Relaxed structures from a DFT study of O on C's site at the Si core of the 30° Shockley partial in SiC (F-43m)

They can include metastable forms and reference structures, such as a clean host or a free molecule. Learned potentials proposed many of the starting structures, and made any amorphous part.

The defect in the dipole's cell (C287OSi288, charge -2), relaxed in r2SCAN:
576
Lattice="16.4965 -15.1155 0.7512 15.6266 15.1155 -0.6638 0 0 12.3218" pbc="T T T"
C 9.607 7.224 -0.264
Si 20.344 5.351 -0.178
C 20.324 7.23 -0.179
Si 11.399 7.854 -0.184
Si 22.092 7.869 -0.237
C 11.417 9.75 -0.164
Si 13.276 2.826 -0.085
Si 18.628 2.831 -0.077
C 13.226 4.711 -0.139
C 18.579 4.715 -0.127
Si 15.004 5.337 -0.12
C 14.987 7.224 -0.132
Si 16.765 7.849 -0.131
C 16.769 9.737 -0.107
Si 13.21 10.371 -0.107
Si 18.545 10.361 -0.127
C 18.565 12.246 -0.074
Si 11.673 0.302 0.048
C 16.866 2.198 -0.048
C 13.256 12.264 -0.04
Si 15.056 12.896 -0.022
Si 15.276 -2.199 0.147
C 9.978 -0.363 0.118
C 15.194 -0.317 0.062
C 20.677 -0.279 0.1
Si 16.96 0.313 0.05
C 13.51 -2.831 0.172
C 18.886 -2.821 0.186
Si 9.993 -2.248 0.231
Si 20.678 -2.19 0.216
C 22.512 -5.358 0.331
C 6.463 -5.384 0.448
Si 8.254 -4.808 0.363
Si 24.294 -4.688 0.414
C 8.275 -2.989 0.36
C 24.276 -2.727 0.4
Si 4.703 -2.235 0.545
Si 26.115 -2.15 0.659
C 4.731 -0.34 0.657
Si 3.043 0.316 0.741
C 31.671 -0.323 0.838
C 26.242 -0.252 0.906
Si 29.914 0.318 0.885
C 3.233 2.205 0.912
Si 5.058 2.816 0.976
Si 26.54 2.929 1.115
C 5.097 4.705 1.061
C 24.785 2.45 1.223
C 26.562 4.798 1.152
Si 6.907 5.308 1.195
C 7.368 -0.499 1.262
Si 24.559 0.617 1.337
C 8.788 2.143 1.322
C 10.527 4.699 1.334
Si 22.997 5.403 1.272
C 22.984 7.268 1.286
Si 8.708 7.858 1.252
Si 10.573 2.807 1.391
Si 21.286 2.837 1.376
C 15.907 4.71 1.428
C 21.244 4.728 1.356
Si 12.317 5.331 1.386
Si 17.682 5.336 1.413
C 12.302 7.225 1.369
C 17.658 7.222 1.404
Si 14.091 7.848 1.406
Si 19.433 7.849 1.373
C 14.1 9.742 1.431
C 19.429 9.731 1.395
Si 15.887 10.366 1.444
C 14.187 2.196 1.479
C 19.532 2.202 1.466
Si 15.961 2.822 1.478
C 15.926 12.258 1.505
Si 17.714 12.892 1.493
C 12.533 -0.323 1.626
C 17.882 -0.319 1.598
Si 9.006 0.269 1.574
Si 14.293 0.309 1.591
Si 19.655 0.315 1.579
C 14.397 -12.901 1.681
Si 16.18 -12.274 1.665
C 16.227 -10.386 1.727
Si 18.014 -9.764 1.742
Si 16.228 -4.718 1.746
C 16.184 -2.832 1.698
Si 12.619 -2.207 1.711
Si 17.959 -2.207 1.699
Si 12.7 -9.719 1.77
C 18.022 -7.88 1.769
C 12.698 -7.842 1.793
Si 19.81 -7.266 1.809
Si 14.472 -7.223 1.766
C 19.788 -5.388 1.795
C 14.451 -5.341 1.756
Si 21.57 -4.789 1.848
Si 10.893 -4.728 1.816
C 21.516 -2.937 1.799
C 10.859 -2.848 1.783
Si 7.359 -2.3 1.841
C 23.414 -7.9 1.929
Si 9.138 -7.236 1.889
C 9.126 -5.37 1.906
Si 23.294 -2.376 1.942
C 25.212 -5.343 1.984
Si 5.575 -4.762 2.004
C 5.587 -2.891 2.035
Si 27.015 -4.728 2.114
O 22.859 -0.798 2.068
Si 5.795 0.273 2.114
C 27.044 -2.826 2.183
Si 28.864 -2.213 2.256
C 2.181 -0.328 2.274
Si 0.432 0.313 2.32
C 28.992 -0.316 2.393
Si 27.244 0.339 2.452
C 5.987 2.148 2.509
C 27.374 2.236 2.623
Si 25.66 5.393 2.716
Si 7.818 2.741 2.785
Si 23.897 2.95 2.789
C 7.814 4.656 2.77
C 23.871 4.806 2.799
Si 9.606 5.315 2.847
C 9.607 7.22 2.819
Si 22.093 7.872 2.844
C 22.186 2.141 2.896
C 13.222 4.707 2.942
Si 20.345 5.345 2.9
C 14.987 7.224 2.948
C 20.325 7.229 2.9
Si 11.398 7.854 2.896
Si 16.766 7.85 2.949
C 11.413 9.754 2.914
C 11.487 2.183 2.973
C 16.864 2.195 3.028
Si 13.269 2.82 2.997
Si 18.624 2.827 2.998
C 18.579 4.713 2.951
Si 15.002 5.335 2.96
C 16.775 9.74 2.972
Si 13.207 10.372 2.972
Si 18.555 10.365 2.953
C 13.247 12.266 3.039
C 18.596 12.257 3.004
C 15.203 -0.322 3.135
Si 11.59 0.304 3.14
Si 16.958 0.309 3.12
Si 15.046 12.896 3.058
C 17.054 -12.908 3.195
Si 13.524 -12.262 3.239
Si 18.851 -12.28 3.211
Si 15.277 -2.205 3.225
C 9.795 -0.343 3.219
C 20.459 -0.345 3.177
Si 22.188 0.233 3.194
C 13.566 -10.372 3.294
C 18.901 -10.393 3.283
Si 20.698 -9.775 3.343
Si 15.344 -9.749 3.277
C 15.351 -7.864 3.302
Si 11.803 -7.229 3.345
Si 17.13 -7.241 3.306
C 11.787 -5.354 3.341
C 17.113 -5.358 3.297
Si 13.554 -4.719 3.297
Si 18.89 -4.739 3.317
C 18.841 -2.856 3.27
C 13.516 -2.839 3.251
Si 9.947 -2.216 3.316
Si 20.609 -2.239 3.293
C 10.031 -7.859 3.402
C 20.715 -7.885 3.363
Si 22.51 -7.264 3.446
C 22.514 -5.368 3.419
C 6.454 -5.37 3.53
Si 8.217 -4.73 3.45
Si 24.315 -4.735 3.512
C 8.179 -2.814 3.453
C 24.33 -2.833 3.483
Si 4.764 -2.244 3.621
Si 26.158 -2.195 3.727
C 4.942 -0.351 3.713
Si 3.141 0.301 3.804
C 31.636 -0.323 3.919
Si 24.708 0.532 3.852
C 26.354 -0.307 3.981
Si 29.881 0.318 3.967
C 3.257 2.193 3.986
Si 5.074 2.804 4.05
C 5.104 4.699 4.135
Si 26.528 2.904 4.195
C 26.546 4.773 4.235
C 24.774 2.334 4.302
Si 6.91 5.306 4.274
Si 8.712 7.849 4.34
C 8.754 2.124 4.422
C 10.52 4.689 4.418
C 21.241 4.707 4.423
Si 22.993 5.389 4.357
C 12.3 7.222 4.449
C 22.981 7.258 4.366
C 19.514 2.192 4.545
Si 10.56 2.792 4.479
Si 21.274 2.814 4.462
C 15.906 4.708 4.507
Si 12.314 5.326 4.467
Si 17.681 5.334 4.492
C 17.657 7.22 4.484
Si 14.09 7.847 4.485
Si 19.431 7.845 4.452
C 14.1 9.741 4.509
C 19.426 9.727 4.478
Si 15.887 10.366 4.522
C 14.188 2.193 4.556
Si 15.96 2.82 4.557
C 15.927 12.259 4.577
Si 17.715 12.893 4.564
Si 16.174 -12.272 4.746
C 12.538 -0.328 4.674
C 17.828 -0.329 4.691
C 23.215 -0.286 4.678
Si 14.294 0.306 4.654
Si 19.573 0.303 4.677
C 14.387 -12.902 4.761
C 16.225 -10.383 4.808
Si 18.014 -9.756 4.823
C 18.029 -7.868 4.85
Si 14.465 -7.231 4.848
C 14.444 -5.349 4.84
Si 16.219 -4.725 4.829
C 10.858 -2.856 4.838
C 16.169 -2.841 4.784
Si 12.616 -2.212 4.779
Si 17.937 -2.216 4.785
Si 8.936 0.261 4.826
Si 12.691 -9.732 4.851
C 12.69 -7.853 4.876
Si 19.821 -7.247 4.89
C 19.811 -5.355 4.874
Si 10.892 -4.735 4.883
Si 21.604 -4.728 4.929
C 21.573 -2.829 4.871
Si 23.367 -2.169 4.929
C 23.416 -7.904 5.011
Si 9.135 -7.246 4.951
C 9.125 -5.379 4.952
C 25.221 -5.361 5.076
Si 5.571 -4.768 5.097
C 5.575 -2.901 5.148
Si 7.337 -2.294 5.103
Si 27.019 -4.734 5.203
C 27.049 -2.832 5.278
Si 28.863 -2.211 5.344
C 2.192 -0.325 5.316
Si 0.438 0.314 5.373
Si 5.719 0.29 5.367
C 28.974 -0.313 5.495
Si 27.21 0.341 5.561
C 5.955 2.173 5.607
C 7.34 -0.489 5.682
C 27.366 2.233 5.708
Si 25.654 5.391 5.798
Si 7.799 2.756 5.877
Si 23.893 2.9 5.864
C 7.809 4.665 5.853
C 23.881 4.776 5.872
Si 9.606 5.316 5.931
C 9.61 7.218 5.903
Si 22.09 7.861 5.923
C 22.161 2.22 6.005
C 13.225 4.71 6.022
C 18.575 4.71 6.031
Si 15.003 5.336 6.04
Si 20.342 5.337 5.978
C 14.986 7.224 6.028
C 20.324 7.22 5.976
Si 16.764 7.849 6.028
Si 11.401 7.851 5.978
C 11.42 9.748 5.997
Si 18.544 10.361 6.032
Si 22.26 0.339 6.143
C 11.504 2.183 6.053
C 16.858 2.193 6.112
Si 13.276 2.825 6.076
Si 18.619 2.827 6.082
C 16.768 9.737 6.053
Si 13.213 10.37 6.052
C 18.563 12.247 6.086
C 13.259 12.264 6.118
Si 15.058 12.897 6.137
C 15.176 -0.323 6.224
C 20.505 -0.311 6.211
Si 11.674 0.3 6.21
Si 16.933 0.307 6.211
C 17.057 -12.907 6.268
Si 13.518 -12.266 6.321
Si 18.856 -12.279 6.285
C 13.502 -2.837 6.334
C 18.857 -2.839 6.343
Si 15.265 -2.206 6.309
C 9.978 -0.365 6.28
C 13.563 -10.376 6.376
C 18.904 -10.39 6.358
Si 20.702 -9.773 6.419
Si 15.343 -9.749 6.358
C 15.353 -7.864 6.383
C 20.72 -7.878 6.442
Si 11.796 -7.228 6.427
Si 17.134 -7.236 6.386
C 17.121 -5.352 6.376
C 11.776 -5.35 6.423
Si 13.547 -4.718 6.379
Si 18.9 -4.724 6.396
Si 9.992 -2.25 6.392
Si 20.629 -2.196 6.364
C 10.022 -7.85 6.483
Si 22.514 -7.252 6.522
C 22.519 -5.347 6.495
Si 8.252 -4.812 6.524
C 8.274 -2.992 6.522
C 24.322 -2.778 6.529
C 6.462 -5.39 6.609
Si 24.311 -4.698 6.573
Si 4.702 -2.234 6.705
Si 26.143 -2.177 6.815
C 4.73 -0.339 6.816
Si 3.042 0.317 6.901
C 31.669 -0.322 6.992
Si 29.912 0.318 7.038
C 26.297 -0.285 7.089
C 3.234 2.207 7.072
Si 5.059 2.818 7.137
C 5.099 4.708 7.223
Si 26.52 2.899 7.277
C 26.544 4.77 7.316
C 7.368 -0.499 7.423
C 24.75 2.351 7.392
Si 6.909 5.312 7.356
Si 22.995 5.389 7.43
C 22.984 7.259 7.445
Si 8.711 7.863 7.416
C 8.789 2.143 7.484
Si 21.273 2.847 7.549
C 10.528 4.698 7.498
C 21.237 4.731 7.512
Si 12.318 5.331 7.548
C 12.303 7.225 7.532
Si 19.431 7.85 7.529
C 14.187 2.194 7.642
C 19.52 2.203 7.628
Si 10.574 2.807 7.554
Si 15.961 2.821 7.642
C 15.906 4.709 7.589
Si 17.681 5.335 7.574
C 17.658 7.222 7.563
Si 14.092 7.849 7.567
C 14.1 9.742 7.593
C 19.428 9.732 7.552
Si 15.887 10.367 7.605
C 23.092 -0.317 7.67
Si 9.006 0.269 7.736
Si 19.606 0.315 7.737
Si 24.728 0.531 7.733
C 15.925 12.259 7.666
Si 17.713 12.893 7.654
C 14.394 -12.902 7.838
Si 16.18 -12.272 7.824
C 12.533 -0.324 7.791
C 17.852 -0.321 7.763
Si 14.293 0.308 7.759
C 16.229 -10.383 7.887
Si 18.018 -9.757 7.903
Si 12.69 -9.733 7.931
C 18.031 -7.868 7.93
Si 14.467 -7.229 7.926
C 14.448 -5.347 7.917
Si 16.225 -4.721 7.907
C 10.858 -2.851 7.945
C 16.177 -2.836 7.86
C 21.559 -2.831 7.946
Si 12.617 -2.209 7.875
Si 17.949 -2.209 7.862
C 12.69 -7.853 7.954
Si 9.136 -7.242 8.05
Si 19.822 -7.244 7.969
C 19.812 -5.353 7.953
Si 10.891 -4.731 7.977
Si 21.601 -4.722 8.006
Si 7.359 -2.3 8.001
Si 23.336 -2.168 7.977
C 23.416 -7.894 8.091
C 9.124 -5.375 8.067
C 25.219 -5.339 8.146
Si 5.574 -4.761 8.163
C 5.587 -2.89 8.194
Si 27.022 -4.731 8.279
C 27.06 -2.834 8.35
Si 5.795 0.273 8.274
Si 28.876 -2.217 8.419
C 2.181 -0.327 8.433
Si 0.432 0.314 8.479
C 29.026 -0.321 8.561
Si 27.295 0.328 8.638
C 5.987 2.149 8.669
C 27.377 2.231 8.786
Si 7.818 2.743 8.946
C 7.814 4.659 8.93
Si 25.662 5.395 8.879
Si 23.892 2.955 8.965
C 23.879 4.809 8.959
Si 9.606 5.319 9.01
C 9.607 7.227 8.982
Si 22.093 7.878 9
C 11.488 2.183 9.135
C 22.168 2.232 9.084
C 13.223 4.707 9.104
C 18.579 4.717 9.113
Si 15.003 5.336 9.122
Si 20.341 5.363 9.057
C 14.988 7.225 9.109
C 20.323 7.241 9.056
Si 11.399 7.856 9.06
Si 16.767 7.851 9.11
C 16.775 9.741 9.133
C 11.414 9.754 9.081
Si 13.208 10.372 9.137
Si 18.555 10.366 9.113
Si 22.226 0.334 9.199
C 16.868 2.198 9.195
Si 13.27 2.82 9.16
Si 18.627 2.831 9.165
C 13.248 12.266 9.207
C 18.596 12.258 9.165
Si 15.047 12.896 9.222
C 15.212 -0.32 9.307
C 20.499 -0.312 9.302
Si 11.591 0.304 9.303
Si 16.971 0.313 9.297
C 17.054 -12.906 9.354
Si 13.527 -12.262 9.399
Si 18.853 -12.277 9.37
C 18.904 -10.388 9.444
Si 15.346 -9.746 9.437
C 13.519 -2.837 9.414
C 18.861 -2.835 9.425
Si 15.282 -2.203 9.39
Si 20.633 -2.196 9.447
C 9.795 -0.342 9.38
C 13.567 -10.372 9.455
Si 20.701 -9.766 9.503
C 15.355 -7.86 9.462
C 20.721 -7.872 9.523
Si 11.804 -7.228 9.506
Si 17.136 -7.233 9.466
C 11.789 -5.352 9.502
C 17.123 -5.348 9.456
Si 13.556 -4.717 9.459
Si 18.903 -4.72 9.476
Si 9.948 -2.215 9.477
C 10.033 -7.857 9.563
Si 22.515 -7.244 9.602
C 22.522 -5.338 9.572
Si 8.218 -4.728 9.61
Si 24.312 -4.681 9.647
C 8.18 -2.812 9.613
C 24.332 -2.756 9.601
C 6.455 -5.365 9.687
Si 4.764 -2.243 9.781
Si 26.173 -2.184 9.892
C 4.942 -0.351 9.873
Si 3.141 0.302 9.964
C 31.647 -0.323 10.084
Si 29.899 0.319 10.136
Si 24.792 0.537 10.085
C 3.257 2.195 10.146
C 26.43 -0.313 10.178
Si 5.074 2.806 10.21
C 5.104 4.702 10.294
Si 26.542 2.915 10.364
C 26.555 4.784 10.398
Si 6.911 5.311 10.431
C 24.788 2.357 10.483
Si 22.993 5.418 10.511
C 22.983 7.279 10.521
Si 8.707 7.868 10.497
C 8.754 2.125 10.582
Si 10.559 2.794 10.64
Si 21.274 2.882 10.616
C 10.52 4.69 10.579
C 21.236 4.759 10.582
Si 12.315 5.327 10.628
C 12.301 7.222 10.611
C 17.658 7.223 10.645
Si 14.091 7.847 10.647
Si 19.432 7.849 10.614
C 19.427 9.73 10.639
C 23.224 -0.274 10.701
C 14.191 2.196 10.719
C 19.534 2.211 10.712
Si 15.964 2.823 10.721
C 15.908 4.71 10.669
Si 17.683 5.337 10.655
C 14.101 9.741 10.672
Si 15.888 10.366 10.684
C 15.928 12.258 10.741
Si 17.716 12.893 10.726
C 12.542 -0.325 10.837
Si 14.3 0.309 10.819
C 14.393 -12.9 10.922
Si 16.178 -12.27 10.906
C 16.188 -2.829 10.945
Si 12.62 -2.209 10.941
Si 17.966 -2.202 10.949
C 17.893 -0.313 10.866
Si 19.668 0.324 10.853
C 16.229 -10.38 10.968
Si 18.017 -9.753 10.984
Si 12.698 -9.725 11.013
C 18.033 -7.863 11.01
C 12.696 -7.846 11.036
Si 14.472 -7.224 11.008
C 14.452 -5.341 11
C 19.818 -5.346 11.034
Si 10.895 -4.729 11.043
Si 16.23 -4.715 10.989
C 10.861 -2.852 10.999
C 21.581 -2.816 11.022
Si 8.935 0.262 10.987
Si 9.139 -7.235 11.11
Si 19.824 -7.24 11.05
C 9.128 -5.371 11.111
Si 21.608 -4.715 11.086
Si 23.354 -2.134 11.055
C 23.416 -7.896 11.167
C 25.209 -5.326 11.229
Si 5.572 -4.765 11.256
C 5.575 -2.899 11.308
Si 7.337 -2.293 11.263
Si 27.014 -4.725 11.368
C 27.037 -2.828 11.452
Si 28.86 -2.208 11.512
C 2.195 -0.326 11.479
Si 0.441 0.313 11.538
Si 5.719 0.29 11.528
C 28.996 -0.312 11.667
Si 27.24 0.347 11.74
C 7.34 -0.488 11.843
C 5.954 2.174 11.767
C 27.383 2.243 11.873
Si 7.798 2.758 12.036
Si 23.917 2.987 12.026
C 7.808 4.667 12.011
C 23.891 4.838 12.025
Si 25.669 5.419 11.959
C 22.182 2.323 12.126
Si 9.604 5.319 12.089
Si 22.491 0.49 12.236
C 11.504 2.185 12.212
C 17.058 -12.907 12.43
Si 18.857 -12.28 12.445
Si 13.529 -12.259 12.484
C 13.571 -10.369 12.536
C 18.904 -10.392 12.518
Si 15.348 -9.745 12.518
C 15.358 -7.858 12.543
Si 17.138 -7.232 12.547
C 17.128 -5.344 12.536
Si 13.554 -4.711 12.539
Si 20.702 -9.776 12.579
C 20.718 -7.883 12.602
C 10.031 -7.829 12.642
Si 11.805 -7.215 12.587
C 11.783 -5.34 12.583
Si 18.909 -4.717 12.558
Si 22.512 -7.259 12.68
